Relaxed structures from a DFT study of SiClF3 adsorbed on Si-terminated NbSi2(10-12)

They can include metastable forms and reference structures, such as a clean host or a free molecule. Learned potentials proposed many of the starting structures, and made any amorphous part.

A slab (ClF3Nb27Si61), relaxed in rev-vdW-DF2 with the first 45 atoms held:
92
Lattice="14.3393 0 0 -4.658 10.7008 0 0 0 25" pbc="T T F"
Si 10.837 1.617 6
Si 6.56 2.243 6.037
Si -0.275 5.184 6
Si 9.787 5.81 6.037
Si 2.952 8.751 6
Si -1.325 9.377 6.037
Si 13.782 0.504 6.487
Si 2.67 4.071 6.487
Si 5.897 7.638 6.487
Nb 8.364 0.541 6.881
Si 4.105 1.081 6.863
Nb 11.592 4.108 6.881
Si 7.332 4.648 6.863
Nb 0.479 7.674 6.881
Si 10.559 8.215 6.863
Nb 0.284 2.986 7.313
Nb 3.511 6.553 7.313
Nb 6.738 10.12 7.313
Nb 1.702 0.082 7.744
Nb 4.929 3.648 7.744
Nb 8.156 7.215 7.744
Si 9.119 3.031 7.763
Si -1.993 6.598 7.763
Si 1.234 10.165 7.763
Si 12.238 1.901 8.138
Si 1.126 5.468 8.138
Si 4.353 9.035 8.138
Si 6.803 2.023 8.588
Si 2.526 2.649 8.626
Si 10.03 5.59 8.588
Si 5.753 6.216 8.626
Si -1.082 9.157 8.588
Si 8.981 9.783 8.626
Si 9.748 0.911 9.076
Si -1.364 4.478 9.076
Si 1.863 8.045 9.076
Nb 4.331 0.947 9.47
Si 0.071 1.487 9.451
Nb 7.558 4.514 9.47
Si 3.298 5.054 9.451
Nb 10.785 8.081 9.47
Si 6.525 8.621 9.451
Nb 10.589 3.393 9.901
Nb -0.523 6.96 9.901
Nb 2.704 10.526 9.901
Nb 12.006 0.493 10.308
Si 5.084 3.424 10.323
Nb 0.894 4.061 10.31
Si 8.313 6.991 10.323
Nb 4.121 7.628 10.31
Si -2.8 10.558 10.323
Si 8.221 2.304 10.712
Si 11.448 5.871 10.713
Si 0.336 9.438 10.712
Si 12.835 3.07 11.184
Si 1.723 6.637 11.182
Si 4.95 10.204 11.181
Si 2.725 2.431 11.257
Si 5.951 5.997 11.253
Si 9.18 9.565 11.255
Si 5.709 1.325 11.71
Si 8.936 4.892 11.71
Si -2.176 8.459 11.709
Nb 0.309 1.384 12.035
Nb 3.537 4.951 12.036
Nb 6.764 8.518 12.033
Si 10.461 1.902 12.215
Si -0.651 5.468 12.216
Si 2.577 9.035 12.215
Nb 3.358 0.204 12.409
Nb 6.584 3.771 12.409
Nb 9.811 7.338 12.411
Si 12.265 0.227 12.943
Nb 7.967 0.887 12.866
Si 1.154 3.794 12.946
Nb 11.194 4.453 12.867
Si 4.385 7.361 12.947
Nb 0.081 8.021 12.866
Si 4.204 2.638 13.207
Si 7.425 6.204 13.202
Si -3.679 9.773 13.204
Si 12.81 2.597 13.579
Si 8.919 3.297 13.607
Si 1.701 6.169 13.576
Si -2.193 6.864 13.606
Si 4.927 9.735 13.576
Si 1.035 10.43 13.606
F 9.145 7.565 16.235
F 6.694 8.337 16.238
F 8.582 10.073 16.23
Si 8.144 8.657 16.779
Cl 8.146 8.663 18.791

A slab (ClF3Nb27Si61), relaxed in rev-vdW-DF2 with the first 45 atoms held:
92
Lattice="14.3393 0 0 -4.658 10.7008 0 0 0 25" pbc="T T F"
Si 10.837 1.617 6
Si 6.56 2.243 6.037
Si -0.275 5.184 6
Si 9.787 5.81 6.037
Si 2.952 8.751 6
Si -1.325 9.377 6.037
Si 13.782 0.504 6.487
Si 2.67 4.071 6.487
Si 5.897 7.638 6.487
Nb 8.364 0.541 6.881
Si 4.105 1.081 6.863
Nb 11.592 4.108 6.881
Si 7.332 4.648 6.863
Nb 0.479 7.674 6.881
Si 10.559 8.215 6.863
Nb 0.284 2.986 7.313
Nb 3.511 6.553 7.313
Nb 6.738 10.12 7.313
Nb 1.702 0.082 7.744
Nb 4.929 3.648 7.744
Nb 8.156 7.215 7.744
Si 9.119 3.031 7.763
Si -1.993 6.598 7.763
Si 1.234 10.165 7.763
Si 12.238 1.901 8.138
Si 1.126 5.468 8.138
Si 4.353 9.035 8.138
Si 6.803 2.023 8.588
Si 2.526 2.649 8.626
Si 10.03 5.59 8.588
Si 5.753 6.216 8.626
Si -1.082 9.157 8.588
Si 8.981 9.783 8.626
Si 9.748 0.911 9.076
Si -1.364 4.478 9.076
Si 1.863 8.045 9.076
Nb 4.331 0.947 9.47
Si 0.071 1.487 9.451
Nb 7.558 4.514 9.47
Si 3.298 5.054 9.451
Nb 10.785 8.081 9.47
Si 6.525 8.621 9.451
Nb 10.589 3.393 9.901
Nb -0.523 6.96 9.901
Nb 2.704 10.526 9.901
Nb 12.006 0.493 10.31
Si 5.086 3.424 10.323
Nb 0.893 4.061 10.31
Si 8.312 6.991 10.323
Nb 4.121 7.627 10.309
Si -2.8 10.558 10.324
Si 8.22 2.304 10.712
Si 11.448 5.871 10.712
Si 0.336 9.438 10.712
Si 12.835 3.07 11.182
Si 1.723 6.637 11.181
Si 4.95 10.203 11.184
Si 2.724 2.429 11.251
Si 5.953 5.998 11.256
Si 9.179 9.565 11.257
Si 5.708 1.325 11.711
Si 8.935 4.892 11.709
Si -2.176 8.459 11.71
Nb 0.31 1.384 12.036
Nb 3.537 4.951 12.033
Nb 6.763 8.517 12.036
Si 10.462 1.901 12.215
Si -0.65 5.468 12.215
Si 2.575 9.036 12.215
Nb 3.357 0.204 12.41
Nb 6.584 3.771 12.41
Nb 9.812 7.338 12.41
Si 12.266 0.227 12.946
Nb 7.967 0.886 12.867
Si 1.158 3.795 12.947
Nb 11.194 4.454 12.866
Si 4.379 7.36 12.944
Nb 0.082 8.021 12.867
Si 4.194 2.639 13.201
Si 7.432 6.205 13.206
Si -3.681 9.771 13.207
Si 12.813 2.603 13.576
Si 8.921 3.295 13.604
Si 1.7 6.169 13.576
Si -2.192 6.863 13.605
Si 4.923 9.729 13.579
Si 1.035 10.431 13.608
F 5.318 6.486 16.24
F 3.359 4.831 16.271
Cl 6.048 3.635 16.616
Si 4.769 5.161 16.905
F 4.568 5.429 18.447

A slab (ClF3Nb27Si61), relaxed in rev-vdW-DF2 with the first 45 atoms held:
92
Lattice="14.3393 0 0 -4.658 10.7008 0 0 0 25" pbc="T T F"
Si 10.837 1.617 6
Si 6.56 2.243 6.037
Si -0.275 5.184 6
Si 9.787 5.81 6.037
Si 2.952 8.751 6
Si -1.325 9.377 6.037
Si 13.782 0.504 6.487
Si 2.67 4.071 6.487
Si 5.897 7.638 6.487
Nb 8.364 0.541 6.881
Si 4.105 1.081 6.863
Nb 11.592 4.108 6.881
Si 7.332 4.648 6.863
Nb 0.479 7.674 6.881
Si 10.559 8.215 6.863
Nb 0.284 2.986 7.313
Nb 3.511 6.553 7.313
Nb 6.738 10.12 7.313
Nb 1.702 0.082 7.744
Nb 4.929 3.648 7.744
Nb 8.156 7.215 7.744
Si 9.119 3.031 7.763
Si -1.993 6.598 7.763
Si 1.234 10.165 7.763
Si 12.238 1.901 8.138
Si 1.126 5.468 8.138
Si 4.353 9.035 8.138
Si 6.803 2.023 8.588
Si 2.526 2.649 8.626
Si 10.03 5.59 8.588
Si 5.753 6.216 8.626
Si -1.082 9.157 8.588
Si 8.981 9.783 8.626
Si 9.748 0.911 9.076
Si -1.364 4.478 9.076
Si 1.863 8.045 9.076
Nb 4.331 0.947 9.47
Si 0.071 1.487 9.451
Nb 7.558 4.514 9.47
Si 3.298 5.054 9.451
Nb 10.785 8.081 9.47
Si 6.525 8.621 9.451
Nb 10.589 3.393 9.901
Nb -0.523 6.96 9.901
Nb 2.704 10.526 9.901
Nb 12.006 0.494 10.31
Si 5.086 3.424 10.323
Nb 0.894 4.061 10.31
Si 8.312 6.991 10.323
Nb 4.121 7.627 10.309
Si -2.8 10.558 10.323
Si 8.22 2.304 10.713
Si 11.448 5.871 10.712
Si 0.336 9.438 10.712
Si 12.835 3.07 11.182
Si 1.723 6.637 11.182
Si 4.95 10.204 11.184
Si 2.724 2.43 11.252
Si 5.952 5.998 11.255
Si 9.179 9.565 11.257
Si 5.709 1.325 11.711
Si 8.936 4.892 11.709
Si -2.176 8.459 11.71
Nb 0.31 1.384 12.036
Nb 3.537 4.951 12.034
Nb 6.764 8.518 12.035
Si 10.461 1.902 12.216
Si -0.65 5.468 12.215
Si 2.576 9.036 12.215
Nb 3.357 0.204 12.409
Nb 6.584 3.771 12.41
Nb 9.812 7.338 12.409
Si 12.266 0.227 12.946
Nb 7.967 0.886 12.867
Si 1.158 3.794 12.947
Nb 11.194 4.454 12.866
Si 4.38 7.36 12.943
Nb 0.082 8.021 12.867
Si 4.197 2.637 13.202
Si 7.434 6.206 13.204
Si -3.681 9.771 13.207
Si 12.813 2.602 13.576
Si 8.919 3.297 13.606
Si 1.7 6.168 13.577
Si -2.192 6.863 13.605
Si 4.924 9.73 13.579
Si 1.034 10.431 13.607
F 5.929 3.986 16.233
F 5.398 6.502 16.218
F 3.489 4.79 16.254
Si 4.948 5.095 16.78
Cl 4.971 5.113 18.791

A slab (ClF3Nb27Si61), relaxed in rev-vdW-DF2 with the first 45 atoms held:
92
Lattice="14.3393 0 0 -4.658 10.7008 0 0 0 25" pbc="T T F"
Si 10.837 1.617 6
Si 6.56 2.243 6.037
Si -0.275 5.184 6
Si 9.787 5.81 6.037
Si 2.952 8.751 6
Si -1.325 9.377 6.037
Si 13.782 0.504 6.487
Si 2.67 4.071 6.487
Si 5.897 7.638 6.487
Nb 8.364 0.541 6.881
Si 4.105 1.081 6.863
Nb 11.592 4.108 6.881
Si 7.332 4.648 6.863
Nb 0.479 7.674 6.881
Si 10.559 8.215 6.863
Nb 0.284 2.986 7.313
Nb 3.511 6.553 7.313
Nb 6.738 10.12 7.313
Nb 1.702 0.082 7.744
Nb 4.929 3.648 7.744
Nb 8.156 7.215 7.744
Si 9.119 3.031 7.763
Si -1.993 6.598 7.763
Si 1.234 10.165 7.763
Si 12.238 1.901 8.138
Si 1.126 5.468 8.138
Si 4.353 9.035 8.138
Si 6.803 2.023 8.588
Si 2.526 2.649 8.626
Si 10.03 5.59 8.588
Si 5.753 6.216 8.626
Si -1.082 9.157 8.588
Si 8.981 9.783 8.626
Si 9.748 0.911 9.076
Si -1.364 4.478 9.076
Si 1.863 8.045 9.076
Nb 4.331 0.947 9.47
Si 0.071 1.487 9.451
Nb 7.558 4.514 9.47
Si 3.298 5.054 9.451
Nb 10.785 8.081 9.47
Si 6.525 8.621 9.451
Nb 10.589 3.393 9.901
Nb -0.523 6.96 9.901
Nb 2.704 10.526 9.901
Nb 12.006 0.493 10.308
Si 5.085 3.425 10.323
Nb 0.894 4.061 10.309
Si 8.311 6.991 10.324
Nb 4.121 7.627 10.31
Si -2.8 10.558 10.324
Si 8.22 2.304 10.712
Si 11.448 5.87 10.712
Si 0.336 9.438 10.712
Si 12.835 3.068 11.179
Si 1.723 6.637 11.182
Si 4.95 10.204 11.181
Si 2.726 2.431 11.256
Si 5.954 5.998 11.257
Si 9.179 9.565 11.257
Si 5.708 1.325 11.71
Si 8.935 4.893 11.711
Si -2.175 8.458 11.708
Nb 0.31 1.384 12.035
Nb 3.537 4.951 12.035
Nb 6.764 8.518 12.035
Si 10.461 1.901 12.218
Si -0.651 5.469 12.216
Si 2.576 9.035 12.214
Nb 3.357 0.204 12.409
Nb 6.584 3.771 12.41
Nb 9.811 7.338 12.409
Si 12.266 0.232 12.938
Nb 7.966 0.886 12.866
Si 1.154 3.796 12.945
Nb 11.194 4.454 12.867
Si 4.384 7.356 12.948
Nb 0.082 8.02 12.867
Si 4.203 2.637 13.207
Si 7.431 6.206 13.21
Si -3.678 9.771 13.205
Si 12.826 2.614 13.574
Si 8.919 3.297 13.608
Si 1.7 6.169 13.577
Si -2.194 6.865 13.607
Si 4.914 9.725 13.572
Si 1.035 10.43 13.606
F 6.875 8.8 16.301
F 9.02 10.211 16.315
Cl 11.162 1.004 16.751
Si 7.598 10.03 16.979
F 7.799 9.706 18.51

A slab (ClF3Nb27Si61), relaxed in rev-vdW-DF2 with the first 45 atoms held:
92
Lattice="14.3393 0 0 -4.658 10.7008 0 0 0 25" pbc="T T F"
Si 10.837 1.617 6
Si 6.56 2.243 6.037
Si -0.275 5.184 6
Si 9.787 5.81 6.037
Si 2.952 8.751 6
Si -1.325 9.377 6.037
Si 13.782 0.504 6.487
Si 2.67 4.071 6.487
Si 5.897 7.638 6.487
Nb 8.364 0.541 6.881
Si 4.105 1.081 6.863
Nb 11.592 4.108 6.881
Si 7.332 4.648 6.863
Nb 0.479 7.674 6.881
Si 10.559 8.215 6.863
Nb 0.284 2.986 7.313
Nb 3.511 6.553 7.313
Nb 6.738 10.12 7.313
Nb 1.702 0.082 7.744
Nb 4.929 3.648 7.744
Nb 8.156 7.215 7.744
Si 9.119 3.031 7.763
Si -1.993 6.598 7.763
Si 1.234 10.165 7.763
Si 12.238 1.901 8.138
Si 1.126 5.468 8.138
Si 4.353 9.035 8.138
Si 6.803 2.023 8.588
Si 2.526 2.649 8.626
Si 10.03 5.59 8.588
Si 5.753 6.216 8.626
Si -1.082 9.157 8.588
Si 8.981 9.783 8.626
Si 9.748 0.911 9.076
Si -1.364 4.478 9.076
Si 1.863 8.045 9.076
Nb 4.331 0.947 9.47
Si 0.071 1.487 9.451
Nb 7.558 4.514 9.47
Si 3.298 5.054 9.451
Nb 10.785 8.081 9.47
Si 6.525 8.621 9.451
Nb 10.589 3.393 9.901
Nb -0.523 6.96 9.901
Nb 2.704 10.526 9.901
Nb 12.006 0.494 10.31
Si 5.086 3.424 10.323
Nb 0.894 4.061 10.31
Si 8.312 6.991 10.323
Nb 4.121 7.627 10.308
Si -2.801 10.558 10.323
Si 8.22 2.304 10.713
Si 11.448 5.871 10.712
Si 0.336 9.438 10.712
Si 12.835 3.07 11.182
Si 1.723 6.637 11.182
Si 4.95 10.204 11.184
Si 2.724 2.43 11.253
Si 5.952 5.998 11.256
Si 9.179 9.565 11.257
Si 5.709 1.325 11.711
Si 8.936 4.892 11.709
Si -2.176 8.459 11.71
Nb 0.31 1.384 12.036
Nb 3.537 4.951 12.034
Nb 6.764 8.518 12.035
Si 10.461 1.902 12.216
Si -0.65 5.468 12.215
Si 2.576 9.036 12.215
Nb 3.357 0.204 12.409
Nb 6.584 3.772 12.411
Nb 9.812 7.338 12.409
Si 12.266 0.227 12.946
Nb 7.967 0.886 12.867
Si 1.158 3.794 12.947
Nb 11.193 4.454 12.866
Si 4.379 7.361 12.943
Nb 0.082 8.021 12.866
Si 4.198 2.637 13.203
Si 7.433 6.206 13.204
Si -3.681 9.771 13.207
Si 12.813 2.603 13.576
Si 8.919 3.297 13.606
Si 1.699 6.168 13.577
Si -2.192 6.863 13.606
Si 4.925 9.731 13.579
Si 1.034 10.431 13.607
F 3.468 4.802 16.249
F 5.364 6.529 16.22
F 5.915 4.018 16.259
Si 4.919 5.123 16.787
Cl 4.919 5.158 18.799
